Relaxed structures from a DFT study of interstitial S inside the layer in free-standing monolayer 2H-WS2

They can include metastable forms and reference structures, such as a clean host or a free molecule. Learned potentials proposed many of the starting structures, and made any amorphous part.

A slab (S73W36, charge +2), relaxed in r2SCAN+rVV10:
109
Lattice="19.0199 0 0 -9.5099 16.4717 0 0 0 19" pbc="T T F"
S 3.209 1.828 7.936
S 6.354 1.833 7.927
S 9.497 1.833 7.927
S 12.642 1.829 7.935
S 0.092 1.882 7.931
S 15.759 1.882 7.93
S 1.604 4.609 7.935
S 4.767 4.582 7.931
S 7.926 4.58 7.926
S 11.085 4.582 7.931
S 14.247 4.609 7.935
S -1.584 4.745 7.854
S 3.18 7.33 7.927
S 6.345 7.318 7.926
S 9.507 7.318 7.926
S 12.671 7.33 7.927
S -3.184 7.369 7.929
S 0.015 7.369 7.929
S -4.749 10.069 7.925
S -1.584 10.078 7.925
S 1.581 10.069 7.924
S 4.752 10.052 7.927
S 7.926 10.053 7.931
S 11.1 10.052 7.927
S -6.305 12.775 7.929
S -3.159 12.805 7.925
S -0.01 12.805 7.925
S 3.136 12.775 7.928
S 6.32 12.779 7.935
S 9.531 12.779 7.935
S -7.778 15.472 7.854
S -4.706 15.545 7.929
S 1.537 15.545 7.929
S 4.609 15.472 7.854
S 7.927 15.451 7.931
S -1.584 15.551 7.925
W 6.364 0.002 9.495
W 9.487 0.002 9.495
S 17.436 0.915 9.509
W 4.78 2.749 9.496
W 11.071 2.748 9.496
W 1.657 2.786 9.501
W 7.926 2.752 9.494
W 14.194 2.786 9.5
W -1.584 3.097 9.502
W 3.186 5.51 9.496
W 6.348 5.494 9.494
W 9.504 5.494 9.494
W 12.665 5.51 9.496
W -3.172 5.554 9.498
W 0.004 5.554 9.498
W 4.762 8.232 9.494
W 7.926 8.228 9.494
W 11.089 8.232 9.494
W -4.768 8.255 9.495
W -1.584 8.264 9.496
W 1.599 8.255 9.495
W -6.329 10.959 9.495
W -3.166 10.983 9.495
W -0.003 10.983 9.494
W 3.161 10.959 9.495
W 6.331 10.958 9.496
W 9.52 10.958 9.496
W 7.925 13.644 9.5
W -7.871 13.692 9.499
W -4.729 13.712 9.496
W -1.584 13.722 9.494
W 1.561 13.712 9.495
W 4.702 13.692 9.498
W -9.205 16.296 9.503
W 6.037 16.296 9.502
W -6.283 16.442 9.499
W 3.114 16.442 9.498
S 3.213 1.829 11.061
S 6.356 1.834 11.063
S 9.496 1.834 11.063
S 12.639 1.829 11.061
S 0.094 1.886 11.076
S 15.756 1.885 11.076
S 1.606 4.612 11.061
S 4.769 4.583 11.059
S 7.926 4.58 11.061
S 11.083 4.583 11.059
S 14.245 4.612 11.061
S -1.584 4.749 11.146
S 3.181 7.332 11.063
S 6.345 7.318 11.061
S 9.506 7.318 11.061
S 12.67 7.332 11.063
S -3.184 7.372 11.064
S 0.016 7.372 11.064
S -4.749 10.069 11.065
S -1.584 10.079 11.064
S 1.58 10.069 11.065
S 4.751 10.051 11.062
S 7.926 10.051 11.059
S 11.1 10.051 11.063
S -6.302 12.773 11.064
S -3.157 12.804 11.064
S -0.011 12.804 11.064
S 3.134 12.773 11.063
S 6.318 12.775 11.061
S 9.532 12.775 11.061
S 7.925 15.446 11.075
S -7.773 15.469 11.146
S -4.702 15.544 11.064
S 1.534 15.544 11.063
S 4.605 15.469 11.145
S -1.584 15.55 11.065

A slab (S73W36, charge +2, net moment 2 μB), relaxed in r2SCAN+rVV10:
109
Lattice="19.0199 0 0 -9.5099 16.4717 0 0 0 19" pbc="T T F"
S 6.34 1.829 7.806
S 9.511 1.829 7.806
S 4.754 4.574 7.815
S 7.926 4.573 7.79
S 11.097 4.574 7.815
S -3.174 7.331 7.84
S 0.006 7.331 7.84
S 3.169 7.321 7.806
S 6.339 7.322 7.791
S 9.513 7.322 7.791
S 12.682 7.321 7.806
S -4.747 10.07 7.803
S -1.584 10.064 7.806
S 1.579 10.07 7.803
S 4.755 10.067 7.806
S 7.926 10.067 7.815
S 11.097 10.067 7.806
S -6.332 12.802 7.84
S -3.17 12.812 7.806
S 0.002 12.812 7.806
S 3.164 12.802 7.84
S -1.584 15.548 7.803
S -4.742 15.555 7.84
S 1.574 15.555 7.84
S 3.171 1.817 7.88
S 12.681 1.817 7.88
S -1.584 4.634 7.866
S 1.575 4.582 7.88
S 14.277 4.582 7.88
S 6.33 12.817 7.88
S 9.522 12.817 7.88
S -7.873 15.527 7.866
S 4.705 15.527 7.866
S 0.019 1.84 8.076
S 15.833 1.84 8.076
S 7.926 15.536 8.076
W 6.366 0.001 9.379
W 9.485 0.001 9.379
W 4.785 2.748 9.392
W 7.926 2.747 9.364
W 11.066 2.749 9.392
W 3.189 5.514 9.392
W 6.351 5.496 9.36
W 9.501 5.496 9.36
W 12.663 5.514 9.392
W 4.758 8.235 9.364
W 7.926 8.224 9.36
W 11.094 8.235 9.364
W -4.768 8.257 9.379
W -1.584 8.261 9.394
W 1.6 8.257 9.379
W -6.327 10.958 9.379
W -3.163 10.985 9.372
W -0.006 10.985 9.372
W 3.159 10.958 9.379
W 6.329 10.954 9.392
W 9.522 10.954 9.392
W -4.732 13.713 9.393
W -1.584 13.719 9.372
W 1.564 13.714 9.394
W 1.682 2.8 9.488
W 14.17 2.801 9.488
W -3.165 5.549 9.454
W -0.003 5.549 9.454
W 7.926 13.615 9.488
W -7.871 13.7 9.454
W 4.703 13.7 9.454
W -6.29 16.438 9.454
W 3.122 16.439 9.454
W -1.584 3.063 9.614
W -9.233 16.312 9.614
W 6.065 16.312 9.614
S 17.436 0.915 10.174
S 6.37 1.834 10.945
S 9.482 1.834 10.945
S 4.789 4.594 10.943
S 7.926 4.579 10.926
S 11.063 4.594 10.943
S 3.189 7.344 10.945
S 6.344 7.318 10.926
S 9.507 7.318 10.926
S 12.663 7.344 10.945
S 4.745 10.039 10.945
S 7.926 10.028 10.943
S 11.107 10.039 10.945
S -4.743 10.072 10.945
S -1.584 10.086 10.947
S 1.574 10.072 10.945
S -3.151 12.801 10.947
S -0.017 12.801 10.947
S -1.584 15.543 10.945
S 3.274 1.831 11.005
S 12.577 1.831 11.005
S 1.639 4.664 11.005
S 14.213 4.664 11.005
S -3.192 7.402 10.972
S 0.024 7.402 10.972
S 6.29 12.721 11.005
S 9.562 12.721 11.005
S -6.28 12.751 10.972
S 3.112 12.751 10.972
S -4.673 15.535 10.972
S 1.504 15.535 10.972
S -1.584 4.815 11.147
S -7.716 15.436 11.147
S 4.548 15.436 11.147
S 0.277 1.989 11.209
S 15.574 1.989 11.209
S 7.926 15.237 11.21

A slab (S73W36), relaxed in r2SCAN+rVV10:
109
Lattice="19.0199 0 0 -9.5099 16.4717 0 0 0 19" pbc="T T F"
S 7.934 14.508 7.336
S 7.927 16.387 7.962
S 6.244 12.608 8.347
S 9.616 12.606 8.345
S -7.888 15.584 8.314
S 4.726 15.584 8.318
S 3.199 1.894 8.446
S 12.661 1.893 8.449
S 0.084 2.045 8.38
S 15.776 2.045 8.382
S -6.297 12.787 8.4
S -3.152 12.814 8.449
S 3.137 12.788 8.404
S -4.725 15.577 8.417
S 1.566 15.577 8.421
S 6.353 1.865 8.48
S 9.508 1.865 8.482
S 4.767 4.609 8.519
S 7.93 4.596 8.527
S 11.093 4.608 8.52
S -1.58 4.679 8.475
S 1.611 4.659 8.498
S 14.249 4.659 8.499
S 3.175 7.333 8.525
S 6.343 7.309 8.535
S 9.516 7.308 8.534
S 12.685 7.332 8.524
S -3.167 7.362 8.511
S 0.008 7.362 8.512
S 4.732 10.005 8.481
S 7.929 9.988 8.482
S 11.127 10.004 8.478
S -4.739 10.063 8.483
S -1.579 10.078 8.489
S 1.58 10.064 8.486
S -0.006 12.815 8.451
S -1.579 15.577 8.453
W 7.931 13.586 9.717
W 0.041 0.119 9.806
W 15.818 0.12 9.809
W 3.169 0.015 9.946
W 4.773 13.734 9.883
W 11.088 13.733 9.879
W 6.342 0.015 10.014
W 9.517 0.015 10.016
W 12.691 0.016 9.951
W -1.58 2.811 9.971
W 1.61 2.808 10.024
W 4.763 2.76 10.049
W 14.249 2.809 10.026
W 6.324 10.931 10.019
W 9.536 10.931 10.017
W -6.332 10.989 10.02
W -3.165 11.006 10.04
W 0.005 11.006 10.041
W 3.172 10.99 10.024
W -4.752 13.745 9.982
W -1.58 13.745 10.015
W 1.592 13.745 9.986
W 7.93 2.753 10.064
W 11.097 2.76 10.051
W -3.169 5.536 10.068
W 0.009 5.536 10.068
W 3.18 5.516 10.09
W 6.345 5.493 10.099
W 9.515 5.493 10.099
W 12.68 5.516 10.09
W 4.754 8.232 10.09
W 7.93 8.22 10.092
W 11.106 8.232 10.089
W -4.749 8.261 10.078
W -1.58 8.269 10.074
W 1.59 8.261 10.08
S 7.93 15.518 11.17
S 6.383 12.861 11.437
S 9.48 12.86 11.435
S -7.985 15.577 11.431
S 4.826 15.578 11.436
S -0.009 1.822 11.504
S 15.869 1.823 11.505
S -6.383 12.868 11.516
S 3.224 12.869 11.52
S -4.785 15.57 11.541
S 1.624 15.571 11.545
S 3.161 1.806 11.568
S 6.337 1.819 11.607
S 9.522 1.819 11.609
S 12.699 1.807 11.572
S -1.58 4.581 11.6
S 1.583 4.591 11.633
S 4.754 4.565 11.647
S 11.106 4.565 11.648
S 14.277 4.593 11.634
S -3.162 7.354 11.642
S 0.001 7.354 11.643
S -4.755 10.115 11.612
S -1.581 10.113 11.617
S 1.595 10.115 11.615
S 4.748 10.094 11.617
S 7.931 10.088 11.614
S 11.113 10.094 11.614
S -3.181 12.853 11.576
S 0.02 12.853 11.578
S -1.581 15.571 11.578
S 7.93 4.563 11.655
S 3.166 7.342 11.657
S 6.341 7.324 11.664
S 9.52 7.324 11.663
S 12.694 7.343 11.656

A slab (S73W36), relaxed in r2SCAN+rVV10:
109
Lattice="19.0199 0 0 -9.5099 16.4717 0 0 0 19" pbc="T T F"
S 0.403 2.063 7.731
S 15.447 2.062 7.731
S 7.926 15.091 7.73
S -1.585 4.841 7.788
S -7.695 15.423 7.788
S 4.525 15.424 7.788
S 3.325 1.854 7.992
S 12.525 1.854 7.992
S 1.683 4.697 7.992
S 14.167 4.697 7.992
S -3.198 7.412 8.026
S 0.028 7.412 8.026
S -6.274 12.741 8.026
S 3.105 12.741 8.025
S 6.284 12.665 7.991
S 9.567 12.665 7.992
S -4.661 15.534 8.026
S 1.492 15.535 8.026
S 6.385 1.841 8.094
S 9.465 1.842 8.094
S 4.803 4.603 8.107
S 7.925 4.588 8.138
S 11.047 4.603 8.107
S 6.352 7.314 8.138
S 9.499 7.314 8.138
S 3.203 7.353 8.093
S 12.647 7.353 8.094
S 4.743 10.021 8.093
S 7.925 10.01 8.106
S 11.108 10.021 8.093
S -4.749 10.069 8.075
S -1.585 10.092 8.062
S 1.579 10.069 8.075
S -3.147 12.798 8.063
S -0.023 12.798 8.062
S -1.585 15.55 8.075
S 17.435 0.915 8.299
W -1.585 3.013 9.219
W -9.278 16.337 9.219
W 6.108 16.337 9.219
W 1.72 2.822 9.488
W 14.131 2.822 9.488
W -3.166 5.538 9.512
W -0.004 5.539 9.512
W 7.925 13.571 9.488
W -7.881 13.706 9.512
W 4.711 13.706 9.512
W -6.3 16.443 9.512
W 3.131 16.444 9.512
W 4.798 2.746 9.643
W 11.053 2.746 9.642
W 3.192 5.526 9.642
W 12.658 5.526 9.643
W -4.763 8.254 9.64
W -1.585 8.26 9.605
W 1.593 8.254 9.64
W 6.32 10.943 9.642
W 9.53 10.943 9.642
W -6.328 10.964 9.64
W -3.165 10.984 9.64
W -0.005 10.984 9.64
W 3.158 10.964 9.639
W -4.734 13.714 9.605
W -1.585 13.721 9.64
W 1.564 13.714 9.605
W -3.149 16.469 9.64
W -0.02 16.469 9.64
W 7.925 2.748 9.687
W 6.348 5.495 9.703
W 9.502 5.495 9.703
W 4.757 8.234 9.687
W 7.925 8.226 9.703
W 11.093 8.234 9.687
S -0.026 1.814 10.769
S 15.877 1.814 10.769
S 7.925 15.587 10.768
S -1.585 4.551 11.037
S -7.946 15.568 11.037
S 4.776 15.568 11.037
S 3.153 1.801 11.116
S 12.697 1.801 11.115
S 1.551 4.575 11.115
S 14.299 4.575 11.116
S 6.324 12.84 11.115
S 9.527 12.84 11.115
S 6.337 1.811 11.231
S 9.513 1.811 11.231
S 4.739 4.566 11.23
S 11.111 4.566 11.23
S -3.158 7.3 11.151
S -0.012 7.3 11.151
S 3.152 7.327 11.231
S 12.698 7.327 11.231
S -4.744 10.072 11.212
S -1.585 10.059 11.199
S 1.574 10.072 11.212
S 4.74 10.078 11.231
S 7.925 10.084 11.23
S 11.11 10.077 11.231
S -6.351 12.831 11.151
S -3.176 12.814 11.199
S 0.006 12.814 11.199
S 3.182 12.831 11.151
S -1.585 15.544 11.212
S -4.778 15.556 11.151
S 1.609 15.556 11.151
S 7.925 4.568 11.27
S 6.334 7.324 11.269
S 9.516 7.324 11.269

A slab (S73W36, charge +1, net moment 1 μB), relaxed in r2SCAN+rVV10:
109
Lattice="19.0199 0 0 -9.5099 16.4717 0 0 0 19" pbc="T T F"
S 0.275 1.988 7.792
S 15.576 1.988 7.792
S 7.926 15.24 7.792
S -1.584 4.816 7.857
S -7.716 15.436 7.857
S 4.548 15.436 7.857
S 3.275 1.835 7.996
S 12.576 1.835 7.996
S 1.642 4.664 7.996
S 14.209 4.663 7.996
S -3.19 7.4 8.028
S 0.021 7.4 8.028
S 6.293 12.718 7.996
S 9.559 12.718 7.996
S -6.28 12.753 8.028
S 3.112 12.754 8.028
S -4.675 15.534 8.028
S 1.506 15.534 8.028
S 6.373 1.833 8.056
S 9.479 1.833 8.056
S 4.787 4.593 8.058
S 7.926 4.583 8.076
S 11.065 4.593 8.058
S 3.189 7.347 8.056
S 6.347 7.317 8.076
S 9.504 7.317 8.076
S 12.662 7.347 8.057
S 4.742 10.037 8.056
S 7.926 10.03 8.058
S 11.109 10.037 8.057
S -4.745 10.071 8.056
S -1.584 10.089 8.054
S 1.577 10.071 8.056
S -3.149 12.8 8.054
S -0.019 12.8 8.054
S -1.584 15.546 8.056
S 17.436 0.915 8.829
W -1.584 3.063 9.388
W -9.234 16.313 9.389
W 6.066 16.313 9.388
W 1.679 2.799 9.512
W 14.172 2.799 9.512
W -3.169 5.549 9.545
W 0 5.548 9.545
W 7.926 13.619 9.512
W -7.873 13.697 9.546
W 4.705 13.698 9.545
W -6.289 16.442 9.546
W 3.12 16.442 9.545
W 6.363 0 9.62
W 9.488 0 9.62
W 4.788 2.748 9.607
W 11.063 2.748 9.607
W 7.926 2.75 9.636
W 3.189 5.517 9.607
W 6.348 5.495 9.64
W 9.504 5.495 9.64
W 12.662 5.517 9.608
W 4.76 8.233 9.636
W 7.926 8.228 9.64
W 11.091 8.233 9.636
W -4.765 8.255 9.62
W -1.584 8.263 9.606
W 1.597 8.255 9.62
W -6.328 10.962 9.621
W -3.165 10.983 9.628
W -0.003 10.983 9.628
W 3.159 10.962 9.62
W 6.327 10.952 9.607
W 9.524 10.951 9.607
W -4.731 13.713 9.606
W -1.584 13.722 9.628
W 1.562 13.713 9.606
S 0.018 1.84 10.925
S 15.833 1.84 10.926
S 7.926 15.537 10.925
S 3.172 1.821 11.118
S 12.679 1.82 11.118
S -1.584 4.636 11.132
S 1.578 4.581 11.118
S 14.273 4.581 11.118
S 6.332 12.815 11.118
S 9.52 12.815 11.118
S -7.871 15.526 11.132
S 4.703 15.526 11.131
S 6.343 1.828 11.193
S 9.508 1.827 11.193
S 4.752 4.573 11.184
S 7.926 4.576 11.208
S 11.1 4.573 11.184
S -3.172 7.33 11.159
S 0.003 7.33 11.159
S 3.17 7.324 11.192
S 6.341 7.32 11.208
S 9.51 7.32 11.208
S 12.682 7.324 11.193
S -4.75 10.068 11.195
S -1.584 10.067 11.192
S 1.581 10.068 11.195
S 4.752 10.065 11.193
S 7.926 10.071 11.184
S 11.099 10.065 11.193
S -6.332 12.804 11.159
S -3.168 12.811 11.192
S 0 12.811 11.192
S 3.164 12.804 11.159
S -4.745 15.554 11.159
S -1.584 15.551 11.195
S 1.576 15.554 11.159

A slab (S73W36, charge -1, net moment 3 μB), relaxed in r2SCAN+rVV10:
109
Lattice="19.0199 0 0 -9.5099 16.4717 0 0 0 19" pbc="T T F"
S 15.659 2.338 7.541
S 8.271 15.135 7.538
S 0.189 1.94 7.685
S -1.573 4.809 7.778
S -7.716 15.448 7.776
S 3.265 1.835 7.874
S 1.637 4.654 7.875
S 14.193 4.67 7.95
S 0.018 7.407 7.937
S 9.558 12.699 7.949
S -6.282 12.751 7.949
S -4.671 15.527 7.936
S 6.384 1.831 7.976
S 9.51 1.821 8.027
S 12.621 1.769 8.034
S 4.793 4.597 7.964
S 7.938 4.579 8.014
S 11.078 4.572 8.024
S 6.351 7.329 8.014
S 9.507 7.318 8.028
S 12.66 7.345 8.005
S -3.193 7.4 7.95
S 3.193 7.358 7.977
S 11.107 10.035 8.005
S -4.748 10.069 7.994
S -1.581 10.096 7.988
S 1.584 10.09 8.004
S 4.748 10.069 8.027
S 7.914 10.052 8.023
S -3.142 12.798 7.988
S 0.003 12.812 8.028
S 6.258 12.79 8.033
S -1.565 15.542 8.004
S 3.143 12.803 8.068
S 1.565 15.536 8.068
S 4.712 15.531 8.141
S 17.084 0.712 8.525
W -1.619 2.956 9.221
W -9.344 16.336 9.219
W 1.639 2.776 9.367
W 0.011 5.539 9.435
W -6.293 16.456 9.433
W 4.773 2.746 9.503
W 14.238 2.798 9.462
W -3.163 5.549 9.463
W 3.18 5.505 9.504
W 1.589 8.248 9.54
W -1.586 8.258 9.526
W -7.87 13.701 9.461
W -4.736 13.713 9.525
W 7.958 13.675 9.46
W -3.157 16.468 9.54
W 7.925 2.747 9.574
W 11.082 2.743 9.591
W 6.344 5.492 9.563
W 9.506 5.491 9.589
W 12.662 5.527 9.566
W 4.758 8.234 9.574
W 7.924 8.231 9.589
W 11.096 8.235 9.586
W -4.759 8.253 9.558
W 9.534 10.946 9.566
W -6.326 10.967 9.557
W -3.167 10.982 9.561
W -0.01 10.977 9.578
W 3.149 10.955 9.598
W 6.332 10.97 9.591
W -1.593 13.719 9.577
W 1.548 13.704 9.629
W -0.033 16.465 9.598
W 4.685 13.693 9.676
W 3.106 16.427 9.677
W 6.006 16.28 9.931
S -0.05 1.8 10.752
S 3.131 1.825 10.995
S 15.889 1.954 10.96
S 1.563 4.543 10.996
S -1.563 4.584 10.971
S 8.052 15.528 10.957
S -7.907 15.57 10.969
S 6.315 1.829 11.105
S 12.705 1.872 11.132
S 4.733 4.562 11.086
S 7.912 4.574 11.141
S 11.099 4.582 11.146
S 14.292 4.597 11.055
S -3.157 7.316 11.086
S -0.002 7.301 11.065
S 3.157 7.299 11.105
S 6.333 7.309 11.141
S 12.691 7.333 11.142
S 1.56 10.033 11.142
S -4.748 10.069 11.129
S -1.595 10.05 11.125
S 7.933 10.066 11.146
S 11.112 10.068 11.142
S -6.337 12.824 11.085
S -3.188 12.809 11.124
S 6.391 12.812 11.131
S 9.543 12.823 11.053
S -4.773 15.563 11.064
S -1.626 15.551 11.141
S 9.492 1.835 11.154
S 9.509 7.32 11.154
S 4.752 10.047 11.154
S 3.105 12.734 11.198
S -0.043 12.786 11.165
S 1.486 15.538 11.198
S 4.471 15.392 11.462

A slab (S73W36, charge -1, net moment 1 μB), relaxed in r2SCAN+rVV10:
109
Lattice="19.0199 0 0 -9.5099 16.4717 0 0 0 19" pbc="T T F"
S 15.652 2.353 7.527
S 8.286 15.127 7.524
S 0.187 1.936 7.694
S -1.577 4.804 7.789
S -7.719 15.448 7.79
S 3.263 1.834 7.885
S 1.636 4.651 7.884
S 0.017 7.405 7.946
S -4.671 15.527 7.947
S 6.383 1.83 7.987
S 9.508 1.821 8.038
S 12.62 1.772 8.045
S 4.791 4.595 7.974
S 7.936 4.579 8.024
S 11.076 4.573 8.034
S 14.19 4.669 7.963
S 6.35 7.327 8.023
S 9.506 7.318 8.038
S 12.66 7.345 8.015
S -3.193 7.399 7.958
S 3.192 7.356 7.986
S 11.107 10.036 8.014
S -4.747 10.07 8.003
S -1.58 10.096 7.998
S 1.585 10.09 8.014
S 4.747 10.068 8.036
S 7.914 10.05 8.032
S 9.554 12.701 7.961
S -6.282 12.751 7.959
S -3.14 12.799 7.998
S 0.006 12.814 8.039
S 6.261 12.789 8.042
S -1.563 15.543 8.015
S 3.149 12.807 8.081
S 1.571 15.54 8.082
S 4.721 15.538 8.165
S 17.07 0.699 8.536
W -1.627 2.945 9.226
W -9.353 16.333 9.227
W 1.636 2.773 9.378
W 0.009 5.536 9.443
W -6.294 16.456 9.445
W 4.771 2.744 9.514
W 14.234 2.797 9.476
W -3.166 5.55 9.472
W 3.178 5.503 9.513
W 1.589 8.247 9.549
W -1.586 8.258 9.535
W -7.87 13.7 9.472
W -4.735 13.713 9.536
W 7.955 13.675 9.474
W 7.923 2.747 9.585
W 11.079 2.744 9.602
W 6.342 5.491 9.573
W 9.504 5.491 9.599
W 12.66 5.529 9.577
W 4.757 8.232 9.583
W 7.923 8.23 9.598
W 11.095 8.236 9.596
W -4.759 8.253 9.567
W 9.534 10.945 9.576
W -6.326 10.968 9.567
W -3.166 10.982 9.571
W -0.008 10.977 9.587
W 3.15 10.955 9.608
W 6.332 10.968 9.6
W -1.591 13.719 9.588
W 1.552 13.707 9.64
W -3.157 16.468 9.551
W -0.032 16.466 9.61
W 4.697 13.69 9.689
W 3.109 16.438 9.691
W 6.015 16.288 9.956
S -0.055 1.797 10.761
S 3.129 1.824 11.006
S 15.883 1.963 10.976
S 1.56 4.541 11.005
S -1.566 4.579 10.974
S 8.055 15.521 10.974
S -7.91 15.57 10.977
S 6.313 1.828 11.116
S 12.701 1.88 11.146
S 4.73 4.561 11.096
S 14.29 4.6 11.065
S -3.157 7.317 11.096
S -0.003 7.299 11.073
S 3.156 7.297 11.114
S -1.594 10.05 11.134
S -4.747 10.069 11.138
S -6.336 12.823 11.096
S -3.187 12.809 11.134
S 6.395 12.805 11.144
S 9.543 12.822 11.064
S -4.773 15.563 11.075
S 9.49 1.836 11.165
S 7.91 4.574 11.151
S 11.097 4.584 11.157
S 6.331 7.308 11.15
S 9.508 7.32 11.164
S 12.691 7.335 11.152
S 1.561 10.032 11.151
S 4.751 10.045 11.163
S 7.933 10.064 11.155
S 11.112 10.069 11.151
S 3.11 12.734 11.208
S -0.04 12.786 11.175
S 1.489 15.541 11.21
S -1.625 15.551 11.152
S 4.473 15.392 11.476

A slab (S73W36, charge -1, net moment 3 μB), relaxed in HSE06:
109
Lattice="18.9535 0 0 -9.4768 16.4142 0 0 0 19" pbc="T T F"
S 15.61 2.329 7.55
S 8.243 15.089 7.55
S 0.187 1.931 7.696
S -1.569 4.8 7.777
S -7.684 15.39 7.777
S 3.255 1.831 7.876
S 1.634 4.639 7.876
S 0.018 7.384 7.937
S -4.652 15.473 7.937
S 6.364 1.825 7.978
S 9.478 1.816 8.03
S 12.578 1.762 8.037
S 4.778 4.582 7.965
S 7.912 4.565 8.016
S 11.04 4.557 8.027
S 14.143 4.655 7.953
S 3.184 7.334 7.978
S 6.33 7.305 8.016
S 9.474 7.294 8.031
S 12.616 7.32 8.009
S -3.182 7.377 7.951
S -4.731 10.035 7.996
S 4.733 10.035 8.03
S 7.887 10.018 8.027
S 11.068 10.001 8.009
S -1.576 10.062 7.989
S 1.579 10.056 8.006
S -6.258 12.706 7.951
S 6.236 12.747 8.038
S 9.524 12.656 7.953
S -3.13 12.754 7.989
S 0.003 12.768 8.029
S -1.558 15.489 8.006
S 3.131 12.758 8.07
S 1.558 15.482 8.07
S 4.692 15.476 8.152
S 17.033 0.715 8.534
W -1.608 2.95 9.217
W -9.306 16.282 9.216
W 1.636 2.768 9.366
W 0.012 5.522 9.43
W -6.267 16.399 9.43
W 4.758 2.737 9.5
W 14.189 2.79 9.461
W -3.152 5.534 9.46
W 3.17 5.487 9.5
W -1.58 8.231 9.523
W 1.585 8.22 9.537
W 7.932 13.628 9.461
W -7.84 13.652 9.46
W -4.718 13.666 9.523
W -3.145 16.412 9.537
W 7.898 2.739 9.571
W 11.044 2.734 9.589
W 6.323 5.474 9.561
W 9.474 5.473 9.587
W 12.619 5.508 9.565
W -4.742 8.226 9.556
W 4.742 8.206 9.571
W 7.897 8.203 9.587
W 11.058 8.208 9.585
W -6.303 10.93 9.556
W -3.155 10.945 9.559
W -0.01 10.939 9.575
W 3.138 10.917 9.596
W 6.311 10.933 9.59
W 9.501 10.909 9.565
W -1.587 13.672 9.575
W 1.541 13.656 9.626
W -0.033 16.408 9.596
W 4.667 13.639 9.675
W 3.089 16.372 9.675
W 5.99 16.225 9.936
S -0.05 1.795 10.742
S 8.039 15.478 10.95
S 3.123 1.82 10.988
S 15.845 1.958 10.95
S 1.558 4.53 10.988
S -1.556 4.571 10.962
S 14.245 4.582 11.047
S 9.511 12.781 11.047
S -7.875 15.517 10.962
S 6.294 1.823 11.097
S 9.459 1.83 11.147
S 12.664 1.869 11.125
S 4.717 4.547 11.078
S 7.885 4.559 11.134
S 11.061 4.567 11.14
S -3.145 7.293 11.079
S -0.001 7.277 11.057
S 3.147 7.274 11.097
S 6.311 7.284 11.134
S 9.477 7.295 11.148
S 12.648 7.309 11.136
S -4.73 10.035 11.123
S -1.589 10.016 11.117
S 1.555 9.998 11.134
S 4.735 10.012 11.147
S 7.907 10.031 11.14
S 11.074 10.034 11.136
S -6.313 12.78 11.079
S -3.177 12.766 11.117
S 6.371 12.768 11.125
S -4.754 15.51 11.057
S -1.62 15.497 11.134
S -0.044 12.741 11.158
S 3.091 12.688 11.192
S 1.478 15.483 11.192
S 4.445 15.333 11.45

A slab (S73W36, charge -1, net moment 1 μB), relaxed in HSE06:
109
Lattice="18.9535 0 0 -9.4768 16.4142 0 0 0 19" pbc="T T F"
S 15.606 2.342 7.534
S 8.258 15.088 7.534
S 0.184 1.925 7.705
S -1.572 4.793 7.785
S -7.686 15.391 7.79
S 3.253 1.829 7.884
S 1.632 4.635 7.881
S 0.018 7.382 7.942
S -4.652 15.474 7.946
S 6.363 1.825 7.985
S 9.477 1.816 8.037
S 12.577 1.764 8.047
S 4.776 4.58 7.971
S 7.91 4.564 8.022
S 11.038 4.558 8.033
S 14.141 4.651 7.962
S 3.183 7.332 7.983
S 6.329 7.304 8.021
S 9.474 7.294 8.036
S 12.616 7.32 8.013
S -3.182 7.376 7.955
S -4.731 10.036 8.001
S 4.732 10.035 8.035
S 7.887 10.017 8.031
S 11.067 10.004 8.013
S -1.574 10.063 7.995
S 1.58 10.056 8.011
S -6.258 12.707 7.958
S 6.238 12.748 8.046
S 9.519 12.661 7.963
S -3.128 12.755 7.996
S 0.007 12.771 8.037
S -1.556 15.49 8.014
S 3.138 12.763 8.08
S 1.565 15.486 8.081
S 4.705 15.484 8.177
S 17.022 0.699 8.55
W -1.615 2.939 9.22
W -9.311 16.279 9.227
W 1.634 2.765 9.374
W 0.011 5.519 9.434
W -6.267 16.399 9.439
W 4.756 2.736 9.507
W 14.187 2.789 9.471
W -3.155 5.534 9.465
W 3.168 5.486 9.505
W -1.58 8.23 9.527
W 1.584 8.22 9.541
W 7.927 13.63 9.474
W -7.84 13.652 9.468
W -4.717 13.666 9.53
W -3.144 16.412 9.545
W 7.897 2.739 9.578
W 11.042 2.736 9.597
W 6.322 5.474 9.566
W 9.472 5.474 9.593
W 12.617 5.51 9.571
W -4.741 8.226 9.56
W 4.741 8.205 9.576
W 7.897 8.203 9.592
W 11.057 8.209 9.59
W -6.303 10.931 9.561
W -3.154 10.945 9.564
W -0.008 10.94 9.58
W 3.139 10.917 9.602
W 6.311 10.931 9.596
W 9.5 10.91 9.57
W -1.585 13.672 9.582
W 1.546 13.659 9.635
W -0.031 16.409 9.605
W 4.677 13.636 9.687
W 3.091 16.381 9.688
W 5.998 16.233 9.966
S -0.053 1.794 10.752
S 3.121 1.82 10.996
S 15.839 1.969 10.967
S 1.556 4.529 10.994
S -1.558 4.567 10.962
S -7.875 15.515 10.97
S 8.043 15.471 10.97
S 6.293 1.824 11.105
S 12.66 1.877 11.136
S 4.715 4.547 11.084
S 7.883 4.56 11.14
S 11.059 4.57 11.147
S 14.243 4.585 11.054
S -3.145 7.293 11.084
S -0.002 7.275 11.06
S 3.145 7.273 11.102
S 6.31 7.284 11.139
S 12.648 7.311 11.141
S -4.73 10.035 11.127
S -1.588 10.015 11.122
S 1.556 9.997 11.139
S 7.907 10.029 11.145
S 11.074 10.035 11.141
S -6.311 12.778 11.087
S -3.175 12.765 11.124
S 6.375 12.76 11.136
S 9.511 12.78 11.055
S -4.753 15.509 11.065
S -1.619 15.497 11.142
S 9.457 1.831 11.155
S 9.476 7.296 11.152
S 4.735 10.01 11.153
S -0.041 12.741 11.164
S 3.095 12.687 11.2
S 1.48 15.485 11.202
S 4.446 15.332 11.466
